Relaxed structures: Im-3m Na(100) on Im-3m Nb(100)

8 cells of Na(100) on 13 of Nb(100), with [011] along [02-3]; the film is strained by +0.4% and +0.4% in the plane and +0.0% along its normal. The learned potential PET-MAD placed the film on the substrate, for up to three pairs of terminations. DFT then relaxed up to 6 Å on each side of the interface, with the rest of the substrate held and the rest of the film rigid, and the same atoms of each slab alone.

The interface (Na48Nb91), relaxed in r2SCAN+rVV10:
139
Lattice="-9.8827 -6.5885 0 6.5885 -9.8827 0 0 0 35.84" pbc="T T F"
Nb -3.298 -13.183 6.959
Nb -0.004 -13.183 6.959
Nb -6.592 -9.889 6.959
Nb -3.298 -9.889 6.959
Nb -0.004 -9.889 6.959
Nb 3.291 -9.889 6.959
Nb -6.592 -6.595 6.959
Nb -3.298 -6.595 6.959
Nb -0.004 -6.595 6.959
Nb 3.291 -6.595 6.959
Nb -3.298 -3.3 6.959
Nb -0.004 -3.3 6.959
Nb -0.004 -0.006 6.959
Nb -1.649 -14.827 8.425
Nb -4.943 -11.532 8.425
Nb -1.649 -11.532 8.425
Nb 1.646 -11.532 8.425
Nb -8.237 -8.238 8.425
Nb -4.943 -8.238 8.425
Nb -1.649 -8.238 8.425
Nb 1.646 -8.238 8.425
Nb 4.94 -8.238 8.425
Nb -4.943 -4.944 8.425
Nb -1.649 -4.944 8.425
Nb 1.646 -4.944 8.425
Nb -1.649 -1.65 8.425
Nb -3.294 -13.176 10.085
Nb 0 -13.176 10.085
Nb -6.588 -9.882 10.085
Nb -3.294 -9.882 10.085
Nb 0 -9.882 10.085
Nb 3.295 -9.882 10.085
Nb -6.588 -6.588 10.085
Nb -3.294 -6.588 10.085
Nb 0.001 -6.588 10.085
Nb 3.295 -6.588 10.085
Nb -3.294 -3.293 10.085
Nb 0 -3.293 10.085
Nb 0.001 0.001 10.085
Nb -1.647 -14.824 11.749
Nb -4.941 -11.53 11.749
Nb -1.647 -11.53 11.749
Nb 1.647 -11.53 11.749
Nb -8.236 -8.236 11.749
Nb -4.941 -8.236 11.749
Nb -1.647 -8.236 11.749
Nb 1.647 -8.236 11.749
Nb 4.941 -8.236 11.749
Nb -4.941 -4.941 11.749
Nb -1.647 -4.941 11.749
Nb 1.647 -4.941 11.749
Nb -1.647 -1.647 11.749
Nb -3.294 -16.468 13.338
Nb 0.031 -13.168 13.412
Nb -3.289 -13.14 13.392
Nb -6.581 -9.911 13.412
Nb -3.319 -9.888 13.414
Nb 0.007 -9.905 13.414
Nb 3.259 -9.874 13.394
Nb -6.552 -6.591 13.394
Nb -3.301 -6.563 13.411
Nb 0.025 -6.58 13.412
Nb 3.287 -6.555 13.411
Nb -3.325 -3.3 13.412
Nb -0.005 -3.327 13.393
Nb -1.668 -14.855 14.968
Nb 4.976 -8.252 14.969
Nb -8.269 -8.21 14.967
Nb -1.646 -8.231 15.002
Nb -1.625 -1.609 14.968
Nb -1.719 -11.556 15.084
Nb -4.945 -11.513 15.13
Nb 1.637 -11.531 15.13
Nb 1.678 -8.302 15.087
Nb -4.971 -8.159 15.083
Nb -4.93 -4.932 15.132
Nb -1.575 -4.907 15.08
Nb 1.655 -4.946 15.128
Nb -0.162 -13.309 16.509
Nb -0.175 -9.958 16.493
Nb -6.727 -9.717 16.514
Nb -3.376 -9.696 16.495
Nb 0.083 -6.75 16.492
Nb 3.436 -6.733 16.509
Nb -3.114 -6.5 16.495
Nb -3.133 -3.149 16.508
Nb -3.286 -13.579 16.657
Nb 3.705 -9.868 16.656
Nb -6.996 -6.592 16.658
Nb 0 -2.882 16.657
Nb -3.292 -16.467 16.854
Na -1.787 -11.639 18.925
Na 1.613 -11.555 18.899
Na -4.968 -11.478 18.913
Na 1.771 -8.365 18.927
Na -5.059 -8.084 18.93
Na 1.683 -4.974 18.919
Na -4.904 -4.899 18.901
Na -1.503 -4.806 18.927
Na -1.642 -8.223 18.985
Na -1.506 -14.903 19.56
Na -8.321 -8.362 19.562
Na 5.036 -8.086 19.557
Na -1.782 -1.544 19.564
Na -0.226 -10.217 21.623
Na -3.599 -9.6 21.639
Na 0.318 -6.838 21.648
Na -3.049 -6.214 21.624
Na 1.672 -13.149 22.431
Na -6.574 -11.511 22.423
Na -2.619 -12.865 22.466
Na 3.019 -9.184 22.475
Na -6.287 -7.234 22.468
Na -0.632 -3.565 22.469
Na -3.279 -16.448 22.661
Na -0.799 -14.798 25.042
Na -4.917 -13.975 25.042
Na 4.142 -11.504 25.042
Na 0.025 -10.68 25.042
Na -4.093 -9.857 25.042
Na -8.211 -9.033 25.042
Na 0.848 -6.563 25.042
Na -3.27 -5.739 25.042
Na -3.269 -16.444 27.102
Na 1.673 -13.149 27.102
Na -2.445 -12.326 27.102
Na -6.563 -11.502 27.102
Na 2.496 -9.031 27.102
Na -1.621 -8.208 27.102
Na -5.739 -7.384 27.102
Na -0.798 -4.09 27.102
Na -0.792 -14.794 29.247
Na -4.91 -13.971 29.247
Na 4.149 -11.5 29.247
Na 0.032 -10.676 29.247
Na -4.086 -9.853 29.247
Na -8.204 -9.029 29.247
Na 0.855 -6.559 29.247
Na -3.263 -5.735 29.247

The strained slab of Im-3m Na(100) alone (Na48), relaxed in r2SCAN+rVV10:
48
Lattice="-9.8827 -6.5885 0 6.5885 -9.8827 0 0 0 24" pbc="T T F"
Na -3.258 -16.438 6.507
Na 1.697 -13.136 6.52
Na -2.426 -12.318 6.505
Na -6.538 -11.502 6.505
Na 2.503 -9.029 6.526
Na -1.606 -8.213 6.515
Na -5.72 -7.376 6.507
Na -0.781 -4.092 6.507
Na -0.787 -14.79 8.687
Na -4.897 -13.968 8.689
Na 0.034 -10.681 8.701
Na -4.077 -9.856 8.697
Na -8.195 -9.03 8.685
Na 0.865 -6.554 8.688
Na -3.252 -5.736 8.69
Na -2.422 -1.617 8.695
Na -2.432 -12.328 10.84
Na -6.549 -11.501 10.835
Na 2.512 -9.026 10.83
Na -1.602 -8.202 10.835
Na -5.727 -7.38 10.831
Na -9.838 -6.559 10.836
Na -0.785 -4.091 10.836
Na -4.898 -3.267 10.836
Na -0.784 -14.795 13.036
Na -4.901 -13.972 13.036
Na 4.158 -11.501 13.036
Na 0.04 -10.677 13.036
Na -4.078 -9.854 13.036
Na -8.196 -9.03 13.036
Na 0.864 -6.559 13.036
Na -3.254 -5.736 13.036
Na -3.253 -16.44 15.096
Na 1.688 -13.146 15.096
Na -2.43 -12.322 15.096
Na -6.547 -11.499 15.096
Na 2.512 -9.028 15.096
Na -1.606 -8.205 15.096
Na -5.724 -7.381 15.096
Na -0.783 -4.087 15.096
Na -0.776 -14.791 17.241
Na -4.894 -13.967 17.241
Na 4.165 -11.497 17.241
Na 0.047 -10.673 17.241
Na -4.071 -9.85 17.241
Na -8.188 -9.026 17.241
Na 0.871 -6.555 17.241
Na -3.247 -5.732 17.241
